Relaxed point defects in BaSi4O9 (P-6c2)

Each is one defect in a periodic cell, named by the atoms that it adds and removes. Nearby atoms may have rearranged, and its site needn't be the most stable one. Unless it was free, the lattice is the bulk crystal's, which may come from another functional.

One interstitial H atom (Ba6HO54Si24, charge -1), loosely relaxed in r2SCAN:
85
Lattice="-9.7659 -5.6383 0 0 -11.2767 0 -6.5106 0 9.3768" pbc="T T T"
Ba -9.755 -16.865 0.001
Ba -6.529 -11.304 0.017
Si -6.519 -7.498 0.016
Si -0.011 -7.45 0.011
Ba -3.298 -5.621 0.002
Si -3.269 -1.893 0.003
H -6.996 -14.711 0.946
O -0.839 -6.178 0.948
O -10.468 -14.385 1.016
O -4.008 -11.895 0.983
O -7.224 -8.774 1.015
O -5.063 -7.475 1.026
O -7.267 -6.22 1.01
O -4.021 -3.15 1.021
O -1.811 -1.863 1.025
O -8.415 -12.947 1.079
Si -7.709 -13.964 2.173
Si -11.354 -14.529 2.34
Si -10.173 -11.091 2.313
Si -3.642 -11.09 2.319
O -2.135 -10.45 2.267
O -8.67 -10.44 2.32
O -4.723 -9.839 2.309
Si -4.522 -8.211 2.343
O -9.397 -7.893 2.343
O -2.901 -7.906 2.312
O -11.232 -9.814 2.388
Si -8.096 -8.894 2.355
Si -11.026 -8.191 2.365
Si -6.962 -5.437 2.388
Si -4.876 -3.214 2.392
O -5.45 -4.772 2.478
O -6.113 -13.422 2.573
O -8.141 -4.299 2.634
O -8.331 -13.222 3.597
O -10.521 -11.929 3.633
O -10.562 -14.464 3.724
O -3.947 -11.872 3.679
O -7.214 -8.863 3.694
O -5.012 -7.556 3.716
O -11.509 -7.472 3.714
O -7.234 -6.375 3.668
O -3.904 -3.134 3.68
Si -9.732 -13.18 4.62
Ba -6.549 -11.401 4.567
Si -6.496 -7.575 4.694
Si -12.988 -7.498 4.694
Ba -9.697 -5.615 4.68
Ba -3.247 -5.629 4.669
O -9.003 -11.881 5.643
O -11.21 -13.104 5.689
O -12.296 -8.785 5.708
O -5.795 -8.835 5.71
O -7.967 -7.535 5.695
O -5.757 -6.285 5.69
O -12.259 -6.242 5.707
O -9.061 -3.141 5.705
O -4.703 -1.836 5.691
Si -11.748 -13.823 7.014
O -13.378 -13.535 7.009
Si -9.355 -11.112 7.01
O -10.867 -10.46 7.031
Si -8.495 -8.214 7.045
Si -12.612 -5.439 7.047
Si -6.107 -5.441 7.004
O -7.621 -4.808 6.995
O -11.544 -4.178 7.04
O -5.042 -4.176 6.988
Si -8.183 -3.253 7.035
Si -5.239 -2.546 7.023
O -6.87 -2.265 7.029
O -14.121 -16.083 7.09
O -8.296 -9.842 7.067
Si -11.43 -8.904 7.051
Si -4.921 -8.892 7.051
O -10.122 -7.917 7.052
O -9.008 -11.936 8.345
O -15.553 -14.373 8.391
O -11.226 -13.134 8.365
O -15.539 -11.844 8.367
O -12.305 -8.799 8.392
O -14.49 -7.497 8.378
O -7.98 -7.481 8.371
O -12.267 -6.269 8.375
O -9.043 -3.18 8.392

One interstitial H atom (Ba16HO144Si64, charge +1), loosely relaxed in r2SCAN:
225
Lattice="0 -11.2767 -9.3768 0 -11.2767 9.3768 -13.0212 0 -9.3768" pbc="T T T"
O -12.663 -13.538 -16.406
Si -10.166 -11.088 -16.416
O -10.513 -11.885 -15.072
Si -9.756 -13.141 -14.067
Si -12.985 -7.505 -14.058
Ba -13.014 -11.307 -14.031
O -9.043 -14.419 -13.062
O -11.219 -13.107 -13.062
O -9.005 -11.887 -13.065
O -12.293 -8.793 -13.065
O -12.273 -6.255 -13.059
Si -12.595 -16.68 -11.769
O -11.529 -15.435 -11.753
Si -8.174 -14.524 -11.719
Si -11.746 -13.81 -11.725
O -6.862 -13.536 -11.714
Si -9.357 -11.086 -11.722
O -10.871 -10.451 -11.721
O -4.353 -10.45 -11.73
O -8.286 -9.827 -11.719
Si -11.427 -8.895 -11.717
Si -8.492 -8.199 -11.716
O -10.119 -7.902 -11.715
Si -12.614 -5.455 -11.712
O -11.539 -4.2 -11.728
O -12.308 -20.035 -10.353
O -12.235 -17.477 -10.413
O -9.053 -14.424 -10.381
O -11.231 -13.123 -10.376
O -4.707 -13.122 -10.376
O -9.014 -11.895 -10.381
O -2.496 -11.877 -10.367
O -12.304 -8.793 -10.38
O -5.784 -8.802 -10.373
O -7.966 -7.502 -10.372
O -12.26 -6.26 -10.376
Si -12.923 -18.671 -9.445
Ba -9.684 -16.874 -9.363
Si -9.765 -13.146 -9.374
Si -3.25 -13.147 -9.371
Ba -6.525 -11.282 -9.377
Si -13.017 -7.515 -9.377
Si -6.506 -7.524 -9.372
Ba -9.76 -5.648 -9.364
Ba -12.96 -0.131 -9.428
O -7.251 -17.541 -8.367
O -10.476 -14.432 -8.377
O -3.958 -14.42 -8.362
O -8.305 -13.131 -8.367
O -1.781 -13.122 -8.373
O -10.517 -11.895 -8.373
O -3.999 -11.885 -8.364
O -7.208 -8.795 -8.359
O -11.558 -7.494 -8.368
O -5.027 -7.505 -8.372
O -7.244 -6.264 -8.366
O -10.476 -3.153 -8.366
O -11.612 -18.788 -8.346
O -11.243 -21.101 -7.056
O -9.402 -19.176 -7.076
O -11.905 -16.105 -7.066
Si -8.089 -20.169 -7.04
Si -11.019 -19.478 -7.019
Si -6.906 -16.73 -7.028
O -5.394 -16.094 -7.036
O -7.979 -15.47 -7.036
Si -11.347 -14.543 -7.037
Si -4.841 -14.536 -7.028
Si -7.777 -13.838 -7.029
Si -1.272 -13.836 -7.029
O -12.658 -13.559 -7.034
O -6.15 -13.547 -7.035
Si -10.166 -11.092 -7.033
Si -3.713 -11.118 -6.993
O -8.654 -10.454 -7.032
O -11.237 -9.83 -7.027
O -4.757 -9.838 -7.009
Si -8.095 -8.898 -7.027
Si -11.029 -8.202 -7.033
Si -4.565 -8.209 -7.012
O -9.402 -7.905 -7.039
O -2.923 -7.926 -6.967
Si -6.907 -5.452 -7.027
O -11.909 -4.809 -7.028
O -5.392 -4.815 -7.033
O -7.974 -4.188 -7.03
Si -11.351 -3.253 -7.027
Si -7.769 -2.559 -7.029
O -2.198 -10.486 -6.895
Si -1.672 -8.949 -6.909
O -7.233 -20.064 -5.69
O -11.516 -18.761 -5.677
O -5.049 -18.773 -5.69
O -7.258 -17.531 -5.686
O -10.479 -14.446 -5.693
O -3.977 -14.449 -5.68
O -8.303 -13.139 -5.685
O -1.815 -13.131 -5.698
O -10.515 -11.905 -5.697
O -4.067 -11.933 -5.67
O -7.235 -8.792 -5.679
O -0.62 -8.796 -5.749
O -11.549 -7.505 -5.686
O -5.071 -7.488 -5.681
O -7.265 -6.254 -5.686
O -0.732 -6.277 -5.712
O -10.48 -3.143 -5.687
O -8.299 -1.847 -5.696
Si -6.509 -18.79 -4.686
Ba -9.741 -16.902 -4.658
Ba -3.262 -16.91 -4.715
Si -9.77 -13.158 -4.69
Si -3.271 -13.17 -4.677
Ba -13.018 -11.278 -4.717
Si -13.006 -7.508 -4.694
Si -6.527 -7.512 -4.674
Ba -9.747 -5.62 -4.709
Ba -3.263 -5.635 -4.663
Ba -6.534 -11.276 -4.648
O -5.791 -20.066 -3.682
O -7.966 -18.769 -3.677
O -1.436 -18.733 -3.656
O -5.753 -17.533 -3.683
O -9.055 -14.425 -3.672
O -2.536 -14.44 -3.685
O -4.719 -13.152 -3.665
O -11.238 -13.139 -3.696
O -9.038 -11.891 -3.679
O -2.517 -11.902 -3.691
O -12.311 -8.782 -3.66
O -5.806 -8.789 -3.677
O -7.988 -7.489 -3.676
O -1.456 -7.53 -3.724
O -5.77 -6.254 -3.677
O -12.249 -6.244 -3.701
O -2.529 -3.162 -3.68
O -4.705 -1.857 -3.677
Si -1.987 -19.481 -2.363
Si -11.742 -13.852 -2.355
O -0.356 -13.53 -2.354
O -1.778 -9.836 -2.359
Si -1.977 -8.206 -2.361
O -3.604 -7.905 -2.366
O -1.776 -21.103 -2.349
Si -4.922 -20.175 -2.342
O -3.605 -19.183 -2.332
Si -6.107 -16.735 -2.34
O -7.619 -16.096 -2.346
O -1.093 -16.08 -2.338
O -5.035 -15.475 -2.313
Si -8.176 -14.538 -2.336
Si -1.665 -14.523 -2.344
Si -5.243 -13.845 -2.323
O -6.869 -13.547 -2.329
Si -9.37 -11.092 -2.331
Si -2.855 -11.093 -2.349
O -10.89 -10.453 -2.301
O -4.364 -10.45 -2.349
O -8.307 -9.826 -2.338
Si -11.432 -8.893 -2.328
Si -4.919 -8.892 -2.347
Si -8.5 -8.196 -2.333
O -10.13 -7.902 -2.313
Si -6.107 -5.447 -2.334
O -7.619 -4.806 -2.329
O -1.104 -4.816 -2.335
O -5.034 -4.187 -2.334
Si -1.662 -3.259 -2.337
Si -5.235 -2.557 -2.337
O -1.465 -18.835 -0.959
O -5.756 -17.547 -1.001
O -9.04 -14.446 -0.99
O -2.536 -14.427 -1.003
O -11.203 -13.152 -1.016
O -4.716 -13.133 -0.988
O -9.007 -11.904 -0.999
O -2.503 -11.896 -1.007
O -5.783 -8.79 -1.002
O -7.965 -7.494 -0.996
O -1.45 -7.494 -1.026
O -5.753 -6.256 -0.997
O -2.535 -3.144 -0.999
Ba -3.308 -16.854 -0.003
Si -9.744 -13.166 0.005
Si -3.249 -13.143 0.005
Ba -6.496 -11.269 0.006
Ba 0 -11.262 0.009
Si -6.495 -7.518 0.003
Ba -3.25 -5.638 0.001
H -1.593 -19.997 0.245
O -0.926 -20.169 0.966
O -0.747 -17.571 0.987
O -3.96 -14.425 1.014
O -8.289 -13.133 1.006
O -1.784 -13.134 1.003
O -10.509 -11.903 1
O -3.992 -11.891 1.011
O -7.208 -8.797 1.003
O -0.714 -8.784 1.01
O -5.036 -7.497 1.007
O -0.749 -6.254 0.998
Si -0.394 -16.739 2.33
O -1.467 -15.484 2.313
Si -1.264 -13.849 2.338
O -8.659 -10.444 2.336
Si -4.517 -8.2 2.349
Si -0.399 -5.45 2.34
O -1.47 -4.188 2.345
Si -4.835 -14.533 2.354
O -6.142 -13.541 2.355
Si -3.645 -11.089 2.354
O -2.132 -10.449 2.358
O -4.717 -9.83 2.358
Si -1.582 -8.889 2.354
O -2.891 -7.9 2.357
O -3.963 -14.441 3.695
O -1.784 -13.154 3.685
O -3.989 -11.902 3.692
O -0.72 -8.786 3.705
O -0.742 -6.259 3.683
Si -3.246 -13.162 4.693
Ba -6.498 -11.271 4.686
O -2.486 -11.908 5.699
Si -2.846 -11.096 7.03
O -0.348 -13.546 7.055

One interstitial H atom (Ba16HO144Si64, atomic moments summing to 0.5 μB), relaxed in r2SCAN:
225
Lattice="0 -11.2767 -9.3768 0 -11.2767 9.3768 -13.0212 0 -9.3768" pbc="T T T"
O -12.661 -13.544 -16.409
Si -10.168 -11.093 -16.405
O -10.515 -11.899 -15.065
Si -9.766 -13.157 -14.064
Ba -13.018 -11.276 -14.065
Ba -6.511 -11.276 -14.064
O -9.051 -14.434 -13.062
O -11.229 -13.137 -13.06
O -9.015 -11.9 -13.061
O -12.309 -8.796 -13.061
O -12.273 -6.26 -13.06
Si -12.62 -16.73 -11.721
O -11.55 -15.47 -11.722
Si -8.179 -14.536 -11.721
Si -11.754 -13.841 -11.72
O -6.87 -13.545 -11.72
Si -9.364 -11.093 -11.721
O -10.877 -10.455 -11.721
O -4.365 -10.454 -11.721
O -8.295 -9.831 -11.722
Si -11.435 -8.897 -11.722
Si -8.498 -8.202 -11.722
O -10.126 -7.907 -11.721
Si -12.62 -5.453 -11.72
O -11.551 -4.192 -11.721
O -12.306 -20.065 -10.387
O -12.273 -17.534 -10.378
O -9.052 -14.433 -10.381
O -11.229 -13.136 -10.38
O -4.718 -13.135 -10.381
O -9.017 -11.899 -10.38
O -2.504 -11.898 -10.381
O -12.307 -8.795 -10.381
O -5.797 -8.795 -10.381
O -7.974 -7.497 -10.381
O -12.272 -6.26 -10.38
Ba -9.766 -16.909 -9.373
Si -9.766 -13.156 -9.376
Si -3.254 -13.156 -9.377
Ba -6.511 -11.277 -9.377
Si -6.511 -7.518 -9.377
Ba -9.765 -5.64 -9.376
O -11.559 -18.774 -8.367
O -7.262 -17.537 -8.374
O -10.48 -14.433 -8.371
O -3.968 -14.433 -8.373
O -8.303 -13.135 -8.372
O -1.791 -13.134 -8.373
O -10.516 -11.899 -8.372
O -4.003 -11.899 -8.374
O -7.225 -8.795 -8.373
O -11.559 -7.497 -8.372
O -5.048 -7.497 -8.373
O -7.26 -6.261 -8.373
O -10.479 -3.159 -8.372
O -11.239 -21.108 -7.02
Si -8.098 -20.173 -7.029
Si -11.034 -19.478 -7.026
O -9.406 -19.182 -7.021
Si -6.912 -16.731 -7.033
O -11.912 -16.092 -7.033
O -5.4 -16.092 -7.034
O -7.982 -15.469 -7.031
Si -11.353 -14.535 -7.032
Si -4.842 -14.535 -7.033
Si -7.778 -13.84 -7.032
Si -1.267 -13.839 -7.033
O -12.662 -13.544 -7.032
O -6.151 -13.544 -7.032
Si -10.168 -11.092 -7.032
Si -3.655 -11.092 -7.033
O -8.655 -10.454 -7.032
O -2.142 -10.454 -7.035
O -11.237 -9.83 -7.031
O -4.725 -9.83 -7.033
Si -8.097 -8.896 -7.032
Si -1.586 -8.896 -7.034
Si -11.034 -8.201 -7.031
Si -4.522 -8.201 -7.033
O -9.407 -7.906 -7.031
O -2.895 -7.906 -7.035
Si -6.912 -5.454 -7.033
O -11.91 -4.816 -7.032
O -5.4 -4.815 -7.034
O -7.982 -4.192 -7.031
Si -11.352 -3.259 -7.032
Si -7.779 -2.563 -7.033
O -7.221 -20.073 -5.692
O -11.559 -18.771 -5.688
O -5.047 -18.773 -5.693
O -7.259 -17.538 -5.693
O -10.48 -14.434 -5.692
O -3.97 -14.433 -5.693
O -8.302 -13.135 -5.692
O -1.792 -13.134 -5.693
O -10.515 -11.899 -5.692
O -4.004 -11.898 -5.693
O -7.224 -8.794 -5.693
O -0.712 -8.794 -5.695
O -11.559 -7.495 -5.692
O -5.047 -7.496 -5.693
O -7.258 -6.261 -5.693
O -0.75 -6.26 -5.692
O -10.48 -3.158 -5.691
O -8.304 -1.857 -5.694
Si -6.51 -18.795 -4.689
Ba -9.766 -16.918 -4.688
Ba -3.256 -16.914 -4.689
Si -9.766 -13.156 -4.688
Si -3.255 -13.156 -4.689
Ba -6.511 -11.274 -4.687
Si -6.509 -7.517 -4.688
Si -0.001 -7.517 -4.687
Ba -9.763 -5.642 -4.686
Ba -3.255 -5.637 -4.688
O -5.796 -20.072 -3.685
O -7.973 -18.774 -3.685
O -1.465 -18.774 -3.686
O -5.76 -17.537 -3.686
O -9.052 -14.434 -3.685
O -2.541 -14.434 -3.686
O -11.229 -13.135 -3.684
O -4.719 -13.135 -3.685
O -9.015 -11.901 -3.685
O -2.506 -11.899 -3.685
O -12.311 -8.797 -3.688
O -5.792 -8.796 -3.688
O -7.968 -7.494 -3.684
O -1.465 -7.498 -3.684
O -12.272 -6.266 -3.681
O -5.756 -6.26 -3.687
O -2.541 -3.156 -3.685
O -4.719 -1.858 -3.684
O -10.879 -10.456 -2.351
O -8.294 -9.831 -2.351
Si -11.434 -8.897 -2.351
O -10.126 -7.904 -2.366
O -1.784 -21.106 -2.343
Si -4.924 -20.174 -2.344
Si -1.988 -19.478 -2.345
O -3.615 -19.182 -2.344
Si -6.109 -16.731 -2.345
O -7.622 -16.093 -2.345
O -1.112 -16.093 -2.345
O -5.04 -15.469 -2.346
Si -8.18 -14.536 -2.345
Si -1.669 -14.535 -2.345
Si -11.754 -13.839 -2.344
Si -5.244 -13.84 -2.345
O -6.871 -13.545 -2.345
O -0.36 -13.545 -2.344
Si -9.365 -11.093 -2.347
Si -2.854 -11.093 -2.344
O -4.366 -10.454 -2.342
O -1.785 -9.831 -2.345
Si -4.925 -8.898 -2.345
Si -8.498 -8.202 -2.349
Si -1.988 -8.202 -2.344
O -3.616 -7.906 -2.341
Si -6.109 -5.455 -2.347
O -7.621 -4.816 -2.345
O -1.111 -4.815 -2.344
O -5.039 -4.192 -2.345
Si -1.669 -3.258 -2.345
Si -5.243 -2.563 -2.344
O -1.462 -18.77 -1.006
O -5.762 -17.538 -1.005
O -9.055 -14.432 -1.006
O -2.542 -14.433 -1.005
O -11.23 -13.135 -1.002
O -4.719 -13.135 -1.005
O -9.019 -11.9 -1.005
O -2.506 -11.899 -1.004
O -5.801 -8.795 -1.006
O -7.979 -7.496 -1.005
O -1.464 -7.496 -1.004
O -5.764 -6.262 -1.005
O -2.541 -3.156 -1.004
Si -0.001 -18.792 0
Ba -3.259 -16.912 -0.001
Si -9.767 -13.157 0.001
Si -3.256 -13.156 -0.001
Ba -13.019 -11.276 -0.002
Ba -6.509 -11.281 -0.001
Ba 0 -11.276 0
H -9.826 -9.307 -0.024
Si -6.512 -7.518 -0.001
Si 0 -7.517 0
Ba -3.255 -5.638 -0.002
O -0.714 -20.073 1
O -0.752 -17.538 1.005
O -3.969 -14.432 1.004
O -8.302 -13.136 1.003
O -1.793 -13.135 1.004
O -10.517 -11.902 1.01
O -4.006 -11.899 1.003
O -7.225 -8.793 1.007
O -0.715 -8.795 1.002
O -5.049 -7.498 1.002
O -0.75 -6.26 1.004
Si -0.403 -16.731 2.345
O -1.472 -15.468 2.346
Si -4.842 -14.534 2.344
Si -1.269 -13.84 2.344
O -6.151 -13.544 2.346
Si -3.658 -11.092 2.343
O -2.146 -10.454 2.342
O -4.728 -9.831 2.343
Si -1.588 -8.897 2.342
Si -4.524 -8.202 2.343
O -2.897 -7.905 2.341
Si -0.402 -5.453 2.344
O -1.471 -4.192 2.345
O -8.654 -10.455 2.35
O -3.97 -14.432 3.685
O -1.793 -13.134 3.684
O -4.006 -11.898 3.684
O -0.716 -8.795 3.682
O -0.75 -6.26 3.685
Si -3.256 -13.155 4.688
Ba 0.001 -11.274 4.687
Si -0.002 -7.519 4.686
O -2.506 -11.898 5.692
O -0.36 -13.543 7.033
Si -2.853 -11.092 7.032
